Relaxed structures: Fm-3m RbCl(110) on R3m BaTiO3(11-20)

3 cells of RbCl(110) on 4 of BaTiO3(11-20), with [1-12] along [1-10-1]; the film is strained by −0.1% and −0.4% in the plane and +0.3% along its normal. The learned potential PET-MAD placed the film on the substrate, for up to three pairs of terminations. DFT then relaxed up to 6 Å on each side of the interface, with the rest of the substrate held and the rest of the film rigid, and the same atoms of each slab alone.

The interface (28 Ba, 24 Cl, 84 O, 24 Rb and 28 Ti atoms), relaxed in r2SCAN+rVV10:
188
Lattice="8.0031 0 0 0.0307 11.3289 0 0 0 51.2" pbc="T T F"
O 1.975 4.232 6.837
O 5.977 4.232 6.837
O 1.99 9.896 6.837
O 5.992 9.896 6.837
Ba 3.998 5.642 7.869
Ba 7.999 5.642 7.869
Ba 4.013 11.307 7.869
Ba 8.014 11.307 7.869
O 3.96 2.667 8.012
O 7.962 2.667 8.012
O 3.976 8.331 8.012
O 7.977 8.331 8.012
Ti 2.004 3.031 8.092
Ti 6.006 3.031 8.092
Ti 2.02 8.695 8.092
Ti 6.021 8.695 8.092
O 1.957 1.244 9.352
O 5.959 1.244 9.352
O 1.973 6.909 9.352
O 5.974 6.909 9.352
O 1.97 4.158 9.503
O 5.972 4.158 9.503
O 1.986 9.822 9.503
O 5.987 9.822 9.503
Ti 2.058 0.079 10.81
Ti 6.06 0.079 10.81
O 3.941 5.612 10.814
O 7.942 5.612 10.814
Ti 2.073 5.744 10.81
Ti 6.075 5.744 10.81
O 3.956 11.277 10.814
O 7.958 11.277 10.814
Ba 4.006 2.823 10.867
Ba 8.008 2.823 10.867
Ba 4.021 8.488 10.867
Ba 8.023 8.488 10.867
O 1.961 1.338 12.232
O 5.963 1.338 12.232
O 1.977 7.002 12.232
O 5.978 7.002 12.232
O 1.969 4.17 12.267
O 5.971 4.17 12.267
O 1.984 9.834 12.267
O 5.986 9.834 12.267
O 3.941 2.771 13.663
O 7.943 2.771 13.663
Ti 2.047 2.886 13.663
Ti 6.048 2.886 13.663
Ba 4.014 5.661 13.663
Ba 8.016 5.661 13.663
O 3.957 8.436 13.663
O 7.958 8.436 13.663
Ti 2.062 8.551 13.663
Ti 6.064 8.551 13.663
Ba 4.03 11.325 13.663
Ba 8.031 11.325 13.663
O 1.961 1.338 15.094
O 5.963 1.338 15.094
O 1.969 4.17 15.058
O 5.971 4.17 15.058
O 1.977 7.002 15.094
O 5.978 7.002 15.094
O 1.984 9.834 15.058
O 5.986 9.834 15.058
Ti 2.039 0.054 16.489
Ti 6.041 0.054 16.489
Ba 4.007 2.829 16.489
Ba 8.008 2.829 16.489
O 3.949 5.604 16.489
O 7.95 5.604 16.489
Ti 2.054 5.718 16.489
Ti 6.056 5.718 16.489
Ba 4.022 8.493 16.489
Ba 8.024 8.493 16.489
O 3.964 11.268 16.489
O 7.966 11.268 16.489
O 1.961 1.338 17.885
O 5.963 1.338 17.885
O 1.969 4.17 17.92
O 5.971 4.17 17.92
O 1.977 7.002 17.885
O 5.978 7.002 17.885
O 1.984 9.834 17.92
O 5.986 9.834 17.92
O 3.941 2.771 19.316
O 7.943 2.771 19.316
Ti 2.047 2.886 19.316
Ti 6.048 2.886 19.316
Ba 4.014 5.661 19.316
Ba 8.016 5.661 19.316
O 3.957 8.436 19.316
O 7.958 8.436 19.316
Ti 2.062 8.551 19.316
Ti 6.064 8.551 19.316
Ba 4.03 11.325 19.316
Ba 8.031 11.325 19.316
O 5.969 4.146 20.729
O 1.966 4.182 20.698
O 1.98 9.82 20.679
O 5.996 9.86 20.709
O 5.963 1.341 20.762
O 1.961 1.366 20.778
O 1.974 7.004 20.774
O 5.975 7.015 20.76
Ti 6.053 0.006 22.09
Ba 0.01 2.817 22.136
O 3.942 5.6 22.141
Ti 2.064 5.695 22.136
Ba 4.027 8.489 22.109
Ba 8.017 8.466 22.099
O 3.979 11.275 22.122
Ti 2.1 0.106 22.206
Ba 3.999 2.817 22.177
O 7.937 5.603 22.158
Ti 6.049 5.7 22.183
O 7.935 11.299 22.169
O 1.968 4.166 23.481
O 1.969 9.844 23.452
O 6.01 9.851 23.483
O 1.994 1.266 23.628
O 5.929 1.301 23.595
O 1.999 6.9 23.627
O 5.946 6.964 23.557
O 5.929 4.256 23.692
Ti 2.038 8.641 24.784
Ti 6.029 2.608 24.877
O 7.962 2.812 24.903
Ba 7.962 5.616 24.935
Ba 4.032 5.682 24.947
O 7.963 8.265 24.865
O 3.983 8.389 24.936
Ti 6.058 8.688 24.869
O 3.89 2.844 25.015
Ti 2.001 3.102 25.007
Ba 0.056 11.327 25.075
Ba 3.982 11.269 25.601
O 1.987 4.448 26.152
O 1.839 9.671 26.175
O 6.137 9.838 26.179
O 5.893 1.74 26.403
Cl 1.679 1.468 27.39
Cl 6.198 5.918 27.553
Rb 4.012 3.509 28.012
Rb 1.273 7.939 28.204
Rb 6.646 0.057 28.445
Cl 3.981 9.724 28.576
Rb 7.873 3.967 30.212
Cl 2.554 5.682 30.326
Rb 5.233 7.593 30.409
Rb 2.538 0.198 30.535
Cl 5.296 2.069 30.569
Cl 7.953 9.5 30.617
Rb 6.553 0.105 32.789
Cl 1.222 1.994 32.789
Rb 3.895 3.882 32.789
Cl 6.568 5.77 32.789
Rb 1.238 7.658 32.789
Cl 3.91 9.546 32.789
Rb 2.551 0.105 35.114
Cl 5.224 1.994 35.114
Rb 7.897 3.882 35.114
Cl 2.566 5.77 35.114
Rb 5.239 7.658 35.114
Cl 7.912 9.546 35.114
Rb 6.553 0.105 37.439
Cl 1.222 1.994 37.439
Rb 3.895 3.882 37.439
Cl 6.568 5.77 37.439
Rb 1.238 7.658 37.439
Cl 3.91 9.546 37.439
Rb 2.551 0.105 39.764
Cl 5.224 1.994 39.764
Rb 7.897 3.882 39.764
Cl 2.566 5.77 39.764
Rb 5.239 7.658 39.764
Cl 7.912 9.546 39.764
Rb 6.562 0.11 42.115
Cl 1.229 2.001 42.145
Rb 3.905 3.886 42.115
Cl 6.574 5.777 42.145
Rb 1.247 7.663 42.115
Cl 3.917 9.554 42.145
Rb 2.552 0.108 44.34
Cl 5.23 1.993 44.346
Rb 7.897 3.885 44.34
Cl 2.573 5.769 44.346
Rb 5.24 7.661 44.34
Cl 7.918 9.546 44.346

The strained slab of Fm-3m RbCl(110) alone (24 Cl and 24 Rb atoms), relaxed in r2SCAN+rVV10:
48
Lattice="8.0031 0 0 0.0307 11.3289 0 0 0 30.24" pbc="T T F"
Cl 1.235 2.007 7.042
Cl 6.576 5.781 7.048
Cl 3.922 9.555 7.044
Rb 6.558 0.117 7.079
Rb 3.905 3.903 7.074
Rb 1.24 7.67 7.079
Rb 2.556 0.113 9.266
Cl 5.226 2.001 9.276
Rb 7.9 3.886 9.277
Cl 2.568 5.782 9.271
Rb 5.244 7.673 9.279
Cl 7.92 9.56 9.273
Rb 6.547 0.107 11.641
Cl 1.216 1.996 11.641
Rb 3.889 3.884 11.641
Cl 6.562 5.772 11.641
Rb 1.232 7.66 11.641
Cl 3.905 9.548 11.641
Rb 2.545 0.107 13.966
Cl 5.218 1.996 13.966
Rb 7.891 3.884 13.966
Cl 2.56 5.772 13.966
Rb 5.233 7.66 13.966
Cl 7.906 9.548 13.966
Rb 6.547 0.107 16.291
Cl 1.216 1.996 16.291
Rb 3.889 3.884 16.291
Cl 6.562 5.772 16.291
Rb 1.232 7.66 16.291
Cl 3.905 9.548 16.291
Rb 2.545 0.107 18.616
Cl 5.218 1.996 18.616
Rb 7.891 3.884 18.616
Cl 2.56 5.772 18.616
Rb 5.233 7.66 18.616
Cl 7.906 9.548 18.616
Rb 6.557 0.112 20.967
Cl 1.223 2.003 20.997
Rb 3.899 3.888 20.967
Cl 6.568 5.78 20.997
Rb 1.242 7.665 20.967
Cl 3.911 9.556 20.997
Rb 2.546 0.111 23.193
Cl 5.224 1.995 23.198
Rb 7.892 3.887 23.193
Cl 2.567 5.771 23.198
Rb 5.234 7.663 23.193
Cl 7.912 9.548 23.198
